Relaxed structures: Pnma Co2Si(100) on Fm-3m CaS(100)

5 cells of Co2Si(100) on 8 of CaS(100), with [011] along [011]; the film is strained by +3.0% and −1.8% in the plane and −0.1% along its normal. The learned potential PET-MAD placed the film on the substrate, for up to three pairs of terminations. DFT then relaxed up to 6 Å on each side of the interface, with the rest of the substrate held and the rest of the film rigid, and the same atoms of each slab alone.

The interface (56 Ca, 100 Co, 56 S and 50 Si atoms), relaxed in r2SCAN+rVV10:
262
Lattice="8.0386 0 0 0 16.0772 0 0 0 43.2" pbc="T T F"
S 2.013 2.008 6.561
S 6.032 2.008 6.561
Ca 0.003 4.017 6.642
Ca 4.023 4.017 6.642
S 2.013 6.027 6.561
S 6.032 6.027 6.561
Ca 0.003 8.036 6.642
Ca 4.023 8.036 6.642
S 2.013 10.046 6.561
S 6.032 10.046 6.561
Ca 0.003 12.055 6.642
Ca 4.023 12.055 6.642
S 2.013 14.066 6.561
S 6.032 14.066 6.561
Ca 0.003 16.074 6.642
Ca 4.023 16.074 6.642
S 0 -0.001 9.435
S 4.02 -0.001 9.435
Ca 2.012 2.009 9.401
Ca 6.031 2.009 9.401
S 0 4.019 9.435
S 4.02 4.019 9.435
Ca 2.012 6.028 9.401
Ca 6.031 6.028 9.401
S 0 8.038 9.435
S 4.02 8.038 9.435
Ca 2.012 10.047 9.401
Ca 6.031 10.047 9.401
S 0 12.057 9.435
S 4.02 12.057 9.435
Ca 2.012 14.067 9.401
Ca 6.031 14.067 9.401
Ca 0 0 12.258
Ca 4.019 0 12.258
S 2.01 2.01 12.258
S 6.029 2.01 12.258
Ca 0 4.019 12.258
Ca 4.019 4.019 12.258
S 2.01 6.029 12.258
S 6.029 6.029 12.258
Ca 0 8.039 12.258
Ca 4.019 8.039 12.258
S 2.01 10.048 12.258
S 6.029 10.048 12.258
Ca 0 12.058 12.258
Ca 4.019 12.058 12.258
S 2.01 14.067 12.258
S 6.029 14.067 12.258
S 0 0 15.1
S 4.019 0 15.1
Ca 2.01 2.01 15.1
Ca 6.029 2.01 15.1
S 0 4.019 15.1
S 4.019 4.019 15.1
Ca 2.01 6.029 15.1
Ca 6.029 6.029 15.1
S 0 8.039 15.1
S 4.019 8.039 15.1
Ca 2.01 10.048 15.1
Ca 6.029 10.048 15.1
S 0 12.058 15.1
S 4.019 12.058 15.1
Ca 2.01 14.067 15.1
Ca 6.029 14.067 15.1
Ca 0 0 17.942
Ca 4.019 0 17.942
S 2.01 2.01 17.942
S 6.029 2.01 17.942
Ca 0 4.019 17.942
Ca 4.019 4.019 17.942
S 2.01 6.029 17.942
S 6.029 6.029 17.942
Ca 0 8.039 17.942
Ca 4.019 8.039 17.942
S 2.01 10.048 17.942
S 6.029 10.048 17.942
Ca 0 12.058 17.942
Ca 4.019 12.058 17.942
S 2.01 14.067 17.942
S 6.029 14.067 17.942
S 0.008 8.052 20.713
Ca 6.021 10.047 20.715
S 4.006 12.05 20.742
S 8.022 12.052 20.716
Ca 1.989 14.054 20.739
Ca 1.997 1.98 20.801
Ca 6.011 2.003 20.817
S 8.024 4.02 20.808
Ca 2.001 6.06 20.782
Ca 6.001 6.052 20.752
S 4.005 8.049 20.76
Ca 2.026 10.052 20.773
Ca 5.991 14.051 20.786
S 4.017 16.07 20.804
S 7.994 16.064 20.81
S 3.995 4.016 20.855
S 5.973 6.149 23.489
Ca 8.021 8.119 23.478
S 6.096 10.076 23.46
Ca 7.971 12.047 23.482
S 1.91 13.921 23.479
S 1.982 1.913 23.584
Ca 7.981 4.135 23.612
Ca 4.037 8.113 23.642
Ca 3.965 12.008 23.567
Ca 3.816 4.153 23.732
S 1.915 6.203 23.659
S 2.095 10.046 23.659
S 5.879 13.963 23.674
Ca 0.034 15.924 23.675
Ca 4.04 15.98 23.685
S 6.093 1.91 23.816
Co 6.933 10.122 25.535
Co 2.252 0.985 25.578
Co 5.447 3.004 25.596
Co 5.951 6.793 25.629
Co 1.364 13.421 25.619
Co 1.678 7.004 25.825
Co 5.085 13.532 25.839
Co 3.021 10.097 25.861
Co 6.597 0.914 26.02
Co 7.889 3.53 26.186
Si 7.601 8.063 26.551
Si 1.12 11.263 26.564
Si 5.036 11.298 26.631
Co 7.132 12.292 26.636
Si 2.988 14.602 26.569
Si 4.287 1.532 26.703
Si 5.983 4.824 26.703
Si 1.675 4.958 26.706
Co 3.825 5.723 26.73
Co 5.393 9.031 26.737
Co 0.776 15.499 26.693
Co 2.36 2.905 26.817
Si 3.472 7.975 26.827
Si 6.846 14.549 26.826
Si 0.539 1.579 27.156
Co 3.087 12.347 27.162
Co 7.827 5.913 27.299
Co 1.421 9.076 27.329
Co 4.85 15.55 27.32
Co 6.428 2.561 27.64
Co 2.59 0.543 27.935
Co 4.338 3.635 27.904
Co 5.667 6.958 27.935
Co 7.335 10.163 27.874
Co 0.909 13.386 27.905
Co 3.67 10.009 28.218
Co 5.335 13.161 28.22
Co 6.993 0.307 28.315
Co 2.04 6.764 28.258
Co 0.522 3.617 28.382
Co 7.886 7.894 28.906
Co 1.474 11.092 28.889
Co 3.13 14.312 28.883
Co 4.743 1.4 29.021
Co 6.329 4.671 29.016
Si 4.172 5.7 29.035
Si 5.766 8.957 29.046
Si 7.391 12.149 29.012
Si 2.651 2.513 29.083
Si 1.015 15.351 29.065
Si 3.426 12.131 29.416
Si 0.198 5.744 29.539
Si 1.784 8.935 29.536
Si 5.044 15.31 29.544
Co 0.711 1.468 29.659
Co 2.297 4.673 29.692
Co 3.868 7.882 29.651
Co 5.503 11.095 29.683
Co 7.131 14.29 29.672
Si 6.6 2.518 29.782
Co 2.905 0.313 30.307
Co 4.482 3.567 30.297
Co 6.103 6.789 30.3
Co 7.717 9.991 30.281
Co 1.315 13.191 30.277
Co 6.541 0.489 30.708
Co 0.128 3.78 30.732
Co 1.701 6.978 30.691
Co 3.298 10.2 30.669
Co 4.898 13.372 30.675
Co 2.313 2.646 31.327
Co 3.92 5.862 31.327
Co 5.528 9.077 31.327
Co 7.136 12.292 31.327
Co 0.705 15.508 31.327
Si 4.428 1.581 31.445
Si 6.036 4.797 31.445
Si 7.644 8.012 31.445
Si 1.213 11.228 31.445
Si 2.821 14.443 31.445
Si 0.407 1.587 31.934
Si 2.015 4.803 31.934
Si 3.623 8.018 31.934
Si 5.23 11.233 31.934
Si 6.838 14.449 31.934
Co 6.33 2.641 32.069
Co 7.937 5.857 32.069
Co 1.506 9.072 32.069
Co 3.114 12.288 32.069
Co 4.722 15.503 32.069
Co 2.539 0.519 32.684
Co 4.147 3.734 32.684
Co 5.755 6.95 32.684
Co 7.362 10.165 32.684
Co 0.932 13.381 32.684
Co 6.91 0.344 33.077
Co 0.479 3.56 33.077
Co 2.086 6.775 33.077
Co 3.694 9.991 33.077
Co 5.302 13.206 33.077
Co 4.73 1.432 33.722
Co 6.338 4.648 33.722
Co 7.945 7.863 33.722
Co 1.515 11.079 33.722
Co 3.122 14.294 33.722
Si 2.62 2.489 33.777
Si 4.228 5.704 33.777
Si 5.836 8.919 33.777
Si 7.443 12.135 33.777
Si 1.012 15.35 33.777
Co 0.71 1.434 34.373
Si 6.607 2.505 34.356
Co 2.318 4.649 34.373
Si 0.176 5.721 34.356
Co 3.926 7.865 34.373
Si 1.784 8.936 34.356
Co 5.533 11.08 34.373
Si 3.391 12.152 34.356
Co 7.141 14.296 34.373
Si 4.999 15.367 34.356
Co 2.862 0.358 35.111
Co 4.47 3.573 35.111
Co 6.078 6.788 35.111
Co 7.685 10.004 35.111
Co 1.254 13.219 35.111
Co 6.625 0.486 35.482
Co 0.194 3.702 35.482
Co 1.801 6.917 35.482
Co 3.409 10.133 35.482
Co 5.017 13.348 35.482
Co 2.306 2.647 35.991
Co 3.914 5.862 35.991
Co 5.522 9.078 35.991
Co 7.129 12.293 35.991
Co 0.698 15.509 35.991
Si 4.464 1.566 36.114
Si 6.072 4.782 36.114
Si 7.679 7.997 36.114
Si 1.248 11.213 36.114
Si 2.856 14.428 36.114
Si 0.347 1.618 36.592
Si 1.954 4.833 36.592
Si 3.562 8.049 36.592
Si 5.17 11.264 36.592
Si 6.778 14.479 36.592
Co 6.362 2.628 36.676
Co 7.969 5.844 36.676
Co 1.538 9.059 36.676
Co 3.146 12.275 36.676
Co 4.754 15.49 36.676

The strained slab of Pnma Co2Si(100) alone (100 Co and 50 Si atoms), relaxed in r2SCAN+rVV10:
150
Lattice="8.0386 0 0 0 16.0772 0 0 0 24" pbc="T T F"
Co 2.593 0.477 6.511
Co 4.201 3.693 6.511
Co 5.809 6.908 6.511
Co 7.416 10.123 6.511
Co 0.986 13.339 6.511
Co 6.46 0.557 6.79
Co 0.03 3.774 6.79
Co 1.637 6.988 6.79
Co 3.245 10.204 6.79
Co 4.853 13.42 6.79
Si 4.404 1.583 7.352
Si 6.011 4.798 7.352
Si 7.619 8.013 7.352
Si 1.188 11.229 7.352
Si 2.796 14.444 7.352
Si 0.289 1.633 7.542
Si 1.898 4.848 7.544
Si 3.505 8.063 7.542
Si 5.113 11.279 7.543
Si 6.721 14.494 7.544
Co 2.281 2.646 7.609
Co 3.889 5.862 7.609
Co 5.497 9.077 7.609
Co 7.104 12.293 7.609
Co 0.674 15.508 7.609
Co 6.261 2.665 8.086
Co 7.869 5.88 8.086
Co 1.438 9.096 8.086
Co 3.046 12.311 8.086
Co 4.654 15.527 8.086
Co 2.509 0.523 8.767
Co 4.116 3.738 8.767
Co 5.724 6.954 8.767
Co 7.332 10.169 8.767
Co 0.901 13.385 8.767
Co 6.882 0.344 9.076
Co 0.451 3.559 9.076
Co 2.059 6.775 9.076
Co 3.667 9.99 9.076
Co 5.275 13.206 9.076
Co 4.68 1.445 9.727
Co 6.287 4.66 9.726
Co 7.895 7.876 9.727
Co 1.464 11.091 9.726
Co 3.072 14.306 9.727
Si 2.564 2.504 9.896
Si 4.172 5.72 9.896
Si 5.779 8.935 9.896
Si 7.387 12.151 9.896
Si 0.956 15.366 9.896
Si 6.601 2.494 10.321
Si 0.17 5.71 10.322
Si 1.778 8.925 10.321
Si 3.385 12.14 10.321
Si 4.993 15.356 10.322
Co 0.648 1.453 10.479
Co 2.256 4.668 10.478
Co 3.863 7.883 10.479
Co 5.471 11.099 10.479
Co 7.079 14.314 10.478
Co 2.88 0.334 11.105
Co 4.488 3.549 11.105
Co 6.096 6.764 11.105
Co 7.704 9.98 11.105
Co 1.273 13.195 11.105
Co 6.489 0.54 11.492
Co 0.059 3.755 11.492
Co 1.666 6.971 11.492
Co 3.274 10.186 11.491
Co 4.882 13.402 11.492
Co 2.28 2.649 12.133
Co 3.887 5.864 12.133
Co 5.495 9.08 12.133
Co 7.103 12.295 12.133
Co 0.672 15.511 12.133
Si 4.395 1.584 12.252
Si 6.003 4.8 12.252
Si 7.611 8.015 12.252
Si 1.18 11.23 12.252
Si 2.788 14.446 12.252
Si 0.374 1.59 12.741
Si 1.982 4.805 12.741
Si 3.59 8.021 12.741
Si 5.197 11.236 12.741
Si 6.805 14.452 12.741
Co 6.296 2.644 12.876
Co 7.904 5.86 12.876
Co 1.473 9.075 12.876
Co 3.081 12.291 12.876
Co 4.689 15.506 12.876
Co 2.506 0.522 13.49
Co 4.114 3.737 13.49
Co 5.722 6.953 13.49
Co 7.329 10.168 13.49
Co 0.898 13.383 13.49
Co 6.877 0.347 13.884
Co 0.446 3.563 13.884
Co 2.053 6.778 13.884
Co 3.661 9.994 13.884
Co 5.269 13.209 13.884
Co 4.697 1.435 14.528
Co 6.305 4.651 14.528
Co 7.912 7.866 14.528
Co 1.482 11.082 14.528
Co 3.089 14.297 14.528
Si 2.587 2.491 14.584
Si 4.195 5.707 14.584
Si 5.803 8.922 14.584
Si 7.41 12.138 14.584
Si 0.979 15.353 14.584
Co 0.677 1.437 15.18
Si 6.574 2.508 15.163
Co 2.285 4.652 15.18
Si 0.143 5.723 15.163
Co 3.893 7.867 15.18
Si 1.75 8.939 15.163
Co 5.5 11.083 15.18
Si 3.358 12.154 15.163
Co 7.108 14.298 15.18
Si 4.966 15.37 15.163
Co 2.829 0.36 15.917
Co 4.437 3.576 15.917
Co 6.045 6.791 15.917
Co 7.652 10.007 15.917
Co 1.221 13.222 15.917
Co 6.591 0.489 16.289
Co 0.161 3.704 16.289
Co 1.768 6.92 16.289
Co 3.376 10.135 16.289
Co 4.984 13.351 16.289
Co 2.273 2.65 16.798
Co 3.881 5.865 16.798
Co 5.489 9.081 16.798
Co 7.096 12.296 16.798
Co 0.665 15.511 16.798
Si 4.431 1.569 16.92
Si 6.038 4.785 16.92
Si 7.646 8 16.92
Si 1.215 11.216 16.92
Si 2.823 14.431 16.92
Si 0.314 1.62 17.398
Si 1.921 4.836 17.398
Si 3.529 8.051 17.398
Si 5.137 11.267 17.398
Si 6.745 14.482 17.398
Co 6.328 2.631 17.483
Co 7.936 5.847 17.483
Co 1.505 9.062 17.483
Co 3.113 12.278 17.483
Co 4.721 15.493 17.483

The interface (56 Ca, 100 Co, 56 S and 50 Si atoms), relaxed in r2SCAN+rVV10:
262
Lattice="8.0386 0 0 0 16.0772 0 0 0 44.8" pbc="T T F"
S 2.013 2.008 7.276
S 6.032 2.008 7.276
S 2.013 6.027 7.276
S 6.032 6.027 7.276
S 2.013 10.046 7.276
S 6.032 10.046 7.276
S 2.013 14.066 7.276
S 6.032 14.066 7.276
Ca 0.003 4.017 7.357
Ca 4.023 4.017 7.357
Ca 0.003 8.036 7.357
Ca 4.023 8.036 7.357
Ca 0.003 12.055 7.357
Ca 4.023 12.055 7.357
Ca 0.003 16.074 7.357
Ca 4.023 16.074 7.357
Ca 2.012 2.009 10.116
Ca 6.031 2.009 10.116
Ca 2.012 6.028 10.116
Ca 6.031 6.028 10.116
Ca 2.012 10.047 10.116
Ca 6.031 10.047 10.116
Ca 2.012 14.067 10.116
Ca 6.031 14.067 10.116
S 0 -0.001 10.15
S 4.02 -0.001 10.15
S 0 4.019 10.15
S 4.02 4.019 10.15
S 0 8.038 10.15
S 4.02 8.038 10.15
S 0 12.057 10.15
S 4.02 12.057 10.15
Ca 0 0 12.973
Ca 4.019 0 12.973
S 2.01 2.01 12.973
S 6.029 2.01 12.973
Ca 0 4.019 12.973
Ca 4.019 4.019 12.973
S 2.01 6.029 12.973
S 6.029 6.029 12.973
Ca 0 8.039 12.973
Ca 4.019 8.039 12.973
S 2.01 10.048 12.973
S 6.029 10.048 12.973
Ca 0 12.058 12.973
Ca 4.019 12.058 12.973
S 2.01 14.067 12.973
S 6.029 14.067 12.973
S 0 0 15.815
S 4.019 0 15.815
Ca 2.01 2.01 15.815
Ca 6.029 2.01 15.815
S 0 4.019 15.815
S 4.019 4.019 15.815
Ca 2.01 6.029 15.815
Ca 6.029 6.029 15.815
S 0 8.039 15.815
S 4.019 8.039 15.815
Ca 2.01 10.048 15.815
Ca 6.029 10.048 15.815
S 0 12.058 15.815
S 4.019 12.058 15.815
Ca 2.01 14.067 15.815
Ca 6.029 14.067 15.815
Ca 0 0 18.657
Ca 4.019 0 18.657
S 2.01 2.01 18.657
S 6.029 2.01 18.657
Ca 0 4.019 18.657
Ca 4.019 4.019 18.657
S 2.01 6.029 18.657
S 6.029 6.029 18.657
Ca 0 8.039 18.657
Ca 4.019 8.039 18.657
S 2.01 10.048 18.657
S 6.029 10.048 18.657
Ca 0 12.058 18.657
Ca 4.019 12.058 18.657
S 2.01 14.067 18.657
S 6.029 14.067 18.657
S 0.033 0.009 21.404
S 8.031 4.014 21.415
S 4.027 8.046 21.415
Ca 2.049 2.037 21.504
Ca 6.016 1.97 21.502
S 4.035 4.002 21.516
Ca 2.014 6.033 21.454
Ca 5.997 6.022 21.469
S 8.015 8.059 21.482
Ca 2.027 10.065 21.504
Ca 6.018 10.06 21.519
S 4.018 12.063 21.501
Ca 2.024 14.077 21.516
Ca 6.02 14.062 21.486
S 4 0.015 21.558
S 0.01 12.037 21.555
Ca 7.908 4.132 24.116
Ca 0.117 16.074 24.097
S 1.964 6.087 24.191
Ca 4.029 7.917 24.157
S 6.037 14.026 24.209
Ca 0.007 8.025 24.253
S 6.185 1.85 24.364
Ca 4.022 4.025 24.426
S 5.923 5.995 24.358
S 2.183 10.048 24.365
Ca 3.959 12.191 24.353
Ca 8.021 12.074 24.472
S 1.976 14.211 24.451
Ca 4.087 0 24.584
S 1.98 2.244 24.556
S 5.907 9.902 24.581
Co 3.849 9.923 26.165
Co 2.329 6.729 26.322
Co 5.7 13.348 26.338
Co 6.945 0.642 26.375
Co 0.881 3.42 26.409
Co 6.267 8.943 26.739
Co 2.971 2.429 26.788
Co 4.749 5.753 26.773
Co 1.45 15.207 26.751
Si 1.921 11.022 27.007
Si 5.015 1.528 27.107
Si 6.805 4.604 27.057
Si 0.298 7.839 27.102
Si 3.59 14.229 27.059
Co 7.883 12.113 27.193
Si 4.345 7.863 27.299
Si 5.889 11.121 27.268
Si 7.532 14.329 27.313
Si 1.164 1.278 27.442
Si 2.84 4.611 27.361
Co 3.86 12.083 27.621
Co 7.127 2.46 27.748
Co 0.701 5.606 27.688
Co 2.279 8.839 27.712
Co 5.468 15.378 27.716
Co 3.299 0.271 28.138
Co 4.925 3.563 28.132
Co 6.587 6.748 28.171
Co 0.146 9.936 28.17
Co 1.764 13.141 28.191
Co 7.681 0.111 28.599
Co 2.921 6.559 28.603
Co 4.495 9.797 28.558
Co 6.037 13.046 28.649
Co 1.267 3.352 28.665
Co 5.484 1.265 29.311
Si 3.374 2.29 29.286
Co 7.109 4.466 29.306
Si 4.987 5.536 29.302
Co 0.689 7.655 29.318
Si 6.573 8.748 29.258
Co 2.284 10.878 29.275
Co 3.872 14.109 29.309
Si 1.726 15.152 29.283
Si 0.184 11.932 29.418
Si 7.399 2.304 29.946
Si 0.989 5.499 29.906
Si 2.598 8.723 29.908
Si 4.198 11.934 29.857
Si 5.785 15.166 29.918
Co 1.465 1.234 29.952
Co 3.091 4.45 29.953
Co 4.699 7.686 29.956
Co 6.29 10.895 29.953
Co 7.885 14.101 29.971
Co 3.656 0.148 30.574
Co 5.269 3.377 30.579
Co 6.88 6.578 30.583
Co 0.451 9.785 30.571
Co 2.059 13.001 30.576
Co 7.317 0.325 31.018
Co 0.893 3.547 31.046
Co 2.502 6.756 31.018
Co 4.108 9.983 31.005
Co 5.691 13.191 31.034
Co 3.091 2.434 31.594
Co 4.702 5.658 31.607
Co 6.312 8.874 31.59
Co 7.907 12.088 31.642
Co 1.485 15.297 31.598
Si 5.198 1.387 31.744
Si 6.805 4.602 31.744
Si 0.375 7.817 31.744
Si 1.982 11.033 31.744
Si 3.59 14.248 31.744
Si 1.179 1.386 32.248
Si 2.787 4.601 32.248
Si 4.394 7.817 32.248
Si 6.002 11.032 32.248
Si 7.61 14.248 32.248
Co 7.101 2.451 32.368
Co 0.671 5.667 32.368
Co 2.278 8.882 32.368
Co 3.886 12.098 32.368
Co 5.494 15.313 32.368
Co 3.307 0.325 32.966
Co 4.914 3.54 32.966
Co 6.522 6.756 32.966
Co 0.091 9.971 32.966
Co 1.699 13.187 32.966
Co 7.671 0.151 33.391
Co 1.24 3.367 33.391
Co 2.848 6.582 33.391
Co 4.455 9.797 33.391
Co 6.063 13.013 33.391
Co 5.49 1.243 34.028
Co 7.097 4.458 34.028
Co 0.666 7.674 34.028
Co 2.274 10.889 34.028
Co 3.882 14.105 34.028
Si 3.377 2.3 34.063
Si 4.985 5.515 34.063
Si 6.592 8.731 34.063
Si 0.162 11.946 34.063
Si 1.769 15.162 34.063
Si 7.413 2.291 34.637
Si 0.982 5.507 34.637
Si 2.59 8.722 34.637
Si 4.198 11.937 34.637
Si 5.805 15.153 34.637
Co 1.487 1.235 34.69
Co 3.094 4.45 34.69
Co 4.702 7.666 34.69
Co 6.31 10.881 34.69
Co 7.918 14.096 34.69
Co 3.676 0.14 35.339
Co 5.284 3.356 35.339
Co 6.891 6.571 35.339
Co 0.461 9.787 35.339
Co 2.068 13.002 35.339
Co 7.399 0.289 35.823
Co 0.968 3.504 35.823
Co 2.576 6.72 35.823
Co 4.184 9.935 35.823
Co 5.791 13.15 35.823
Co 3.09 2.443 36.296
Co 4.698 5.659 36.296
Co 6.306 8.874 36.296
Co 7.913 12.09 36.296
Co 1.482 15.305 36.296
Si 5.15 1.414 36.66
Si 6.758 4.63 36.66
Si 0.327 7.845 36.66
Si 1.935 11.061 36.66
Si 3.542 14.276 36.66
Si 1.162 1.399 36.987
Co 7.109 2.444 36.955
Si 2.77 4.614 36.987
Co 0.679 5.66 36.955
Si 4.378 7.83 36.987
Co 2.286 8.875 36.955
Si 5.985 11.045 36.987
Co 3.894 12.091 36.955
Si 7.593 14.261 36.987
Co 5.502 15.306 36.955
Co 3.242 0.357 37.556
Co 4.85 3.572 37.556
Co 6.458 6.788 37.556
Co 0.027 10.003 37.556
Co 1.635 13.219 37.556

The strained slab of Pnma Co2Si(100) alone (100 Co and 50 Si atoms), relaxed in r2SCAN+rVV10:
150
Lattice="8.0386 0 0 0 16.0772 0 0 0 25.6" pbc="T T F"
Co 7.225 0.373 7.219
Co 0.794 3.588 7.219
Co 2.404 6.806 7.22
Co 4.009 10.018 7.219
Co 5.618 13.237 7.219
Si 5.174 1.4 7.788
Co 3.075 2.45 7.831
Si 6.781 4.616 7.787
Co 4.682 5.663 7.831
Si 0.351 7.831 7.788
Co 6.291 8.882 7.831
Si 1.958 11.046 7.788
Co 7.897 12.094 7.832
Si 3.566 14.262 7.787
Co 1.467 15.311 7.831
Si 1.13 1.412 8.108
Si 2.736 4.628 8.107
Si 4.348 7.842 8.112
Si 5.95 11.06 8.105
Si 7.561 14.273 8.109
Co 7.119 2.437 8.513
Co 0.688 5.653 8.512
Co 2.297 8.867 8.513
Co 3.903 12.083 8.512
Co 5.512 15.299 8.513
Co 3.402 0.276 8.957
Co 5.01 3.491 8.957
Co 6.616 6.708 8.957
Co 0.188 9.922 8.957
Co 1.794 13.138 8.957
Co 7.69 0.143 9.446
Co 1.259 3.359 9.446
Co 2.867 6.573 9.446
Co 4.475 9.79 9.446
Co 6.082 13.004 9.445
Co 5.508 1.234 10.089
Si 3.39 2.293 10.128
Co 7.116 4.45 10.089
Si 4.997 5.508 10.128
Co 0.685 7.665 10.089
Si 6.606 8.724 10.128
Co 2.293 10.881 10.089
Si 0.174 11.939 10.128
Co 3.9 14.096 10.089
Si 1.782 15.155 10.128
Si 7.408 2.294 10.729
Si 0.977 5.509 10.728
Si 2.584 8.725 10.729
Si 4.192 11.94 10.728
Si 5.8 15.155 10.729
Co 1.473 1.242 10.766
Co 3.081 4.457 10.767
Co 4.689 7.673 10.766
Co 6.297 10.888 10.767
Co 7.904 14.104 10.766
Co 3.671 0.142 11.371
Co 5.279 3.357 11.371
Co 6.886 6.573 11.371
Co 0.456 9.788 11.371
Co 2.063 13.004 11.371
Co 7.321 0.327 11.836
Co 0.89 3.543 11.836
Co 2.497 6.758 11.836
Co 4.105 9.974 11.836
Co 5.713 13.189 11.836
Co 3.096 2.437 12.412
Co 4.704 5.652 12.412
Co 6.311 8.867 12.412
Co 7.919 12.083 12.412
Co 1.488 15.298 12.412
Si 5.202 1.384 12.551
Si 6.81 4.599 12.551
Si 0.379 7.815 12.551
Si 1.986 11.03 12.551
Si 3.594 14.246 12.551
Si 1.183 1.383 13.055
Si 2.791 4.599 13.055
Si 4.399 7.814 13.055
Si 6.006 11.03 13.055
Si 7.614 14.245 13.055
Co 7.106 2.449 13.175
Co 0.675 5.664 13.175
Co 2.283 8.88 13.175
Co 3.89 12.095 13.175
Co 5.498 15.311 13.175
Co 3.311 0.323 13.773
Co 4.919 3.538 13.773
Co 6.526 6.753 13.773
Co 0.095 9.969 13.773
Co 1.703 13.184 13.773
Co 7.675 0.149 14.198
Co 1.244 3.364 14.198
Co 2.852 6.58 14.198
Co 4.46 9.795 14.198
Co 6.067 13.011 14.198
Co 5.494 1.24 14.835
Co 7.102 4.456 14.835
Co 0.671 7.671 14.835
Co 2.279 10.887 14.835
Co 3.886 14.102 14.835
Si 3.381 2.297 14.87
Si 4.989 5.513 14.87
Si 6.597 8.728 14.87
Si 0.166 11.944 14.87
Si 1.774 15.159 14.87
Si 7.417 2.289 15.444
Si 0.986 5.504 15.444
Si 2.594 8.72 15.444
Si 4.202 11.935 15.444
Si 5.81 15.15 15.444
Co 1.491 1.232 15.497
Co 3.099 4.448 15.497
Co 4.706 7.663 15.497
Co 6.314 10.879 15.497
Co 7.922 14.094 15.497
Co 3.68 0.138 16.145
Co 5.288 3.353 16.145
Co 6.895 6.569 16.145
Co 0.465 9.784 16.145
Co 2.072 13 16.145
Co 7.403 0.286 16.63
Co 0.972 3.502 16.63
Co 2.58 6.717 16.63
Co 4.188 9.933 16.63
Co 5.795 13.148 16.63
Co 3.094 2.441 17.103
Co 4.702 5.657 17.103
Co 6.31 8.872 17.103
Co 7.917 12.087 17.103
Co 1.486 15.303 17.103
Si 5.154 1.412 17.466
Si 6.762 4.627 17.466
Si 0.331 7.843 17.466
Si 1.939 11.058 17.466
Si 3.547 14.274 17.466
Si 1.166 1.397 17.794
Co 7.114 2.442 17.761
Si 2.774 4.612 17.794
Co 0.683 5.657 17.761
Si 4.382 7.827 17.794
Co 2.291 8.873 17.761
Si 5.989 11.043 17.794
Co 3.898 12.088 17.761
Si 7.597 14.258 17.794
Co 5.506 15.304 17.761
Co 3.247 0.355 18.363
Co 4.854 3.57 18.363
Co 6.462 6.786 18.363
Co 0.031 10.001 18.363
Co 1.639 13.216 18.363
